Relaxed crystal structures

ScSbS3 (Pnma), relaxed in r2SCAN+rVV10:
{"group": "Pnma", "cell": {"a": 8.303, "b": 3.782, "c": 17.297}, "sites": [["Sb", "4c", 0.23, 0.75, 0.2406], ["Sc", "4c", 0.9349, 0.25, 0.0801], ["S", "4c", 0.1355, 0.75, 0.059], ["S", "4c", 0.7258, 0.75, 0.12], ["S", "4c", 0.0247, 0.25, 0.2312]]}

ScSbS3 (Pnma), relaxed in r2SCAN+rVV10:
{"group": "Pnma", "cell": {"a": 11.112, "b": 3.734, "c": 12.926}, "sites": [["Sb", "4c", 0.3336, 0.75, 0.2697], ["Sc", "4c", 0.0926, 0.25, 0.0897], ["S", "4c", 0.1303, 0.75, 0.9571], ["S", "4c", 0.0567, 0.75, 0.2262], ["S", "4c", 0.3257, 0.25, 0.1356]]}

ScAsS3 (Pnma), relaxed in r2SCAN+rVV10:
{"group": "Pnma", "cell": {"a": 10.621, "b": 3.613, "c": 11.634}, "sites": [["As", "4c", 0.3831, 0.75, 0.2356], ["Sc", "4c", 0.1105, 0.25, 0.0862], ["S", "4c", 0.1278, 0.75, 0.9346], ["S", "4c", 0.0957, 0.75, 0.2473], ["S", "4c", 0.3637, 0.25, 0.1008]]}

ScAsSe3 (Pnma), relaxed in r2SCAN+rVV10:
{"group": "Pnma", "cell": {"a": 11.055, "b": 3.761, "c": 11.931}, "sites": [["As", "4c", 0.3868, 0.75, 0.229], ["Sc", "4c", 0.1086, 0.25, 0.0875], ["Se", "4c", 0.1312, 0.75, 0.9304], ["Se", "4c", 0.1041, 0.75, 0.2539], ["Se", "4c", 0.3651, 0.25, 0.0892]]}

ScAsS3 (P21/m), relaxed in r2SCAN+rVV10:
{"group": "P2_1/m", "cell": {"a": 5.204, "b": 3.643, "c": 11.229, "beta": 91.81}, "sites": [["As", "2e", 0.219, 0.75, 0.0848], ["Sc", "2e", 0.2432, 0.75, 0.4111], ["S", "2e", 0.2239, 0.25, 0.9251], ["S", "2e", 0.2392, 0.25, 0.2482], ["S", "2e", 0.2546, 0.25, 0.5686]]}

ScAsS3 (P21/m), relaxed in r2SCAN+rVV10:
{"group": "P2_1/m", "cell": {"a": 3.8, "b": 5.13, "c": 11.26, "beta": 91.57}, "sites": [["Sc", "2e", 0.2494, 0.25, 0.0881], ["As", "2e", 0.1314, 0.25, 0.4119], ["S", "2e", 0.7442, 0.25, 0.9351], ["S", "2e", 0.7705, 0.25, 0.244], ["S", "2e", 0.7807, 0.25, 0.5699]]}
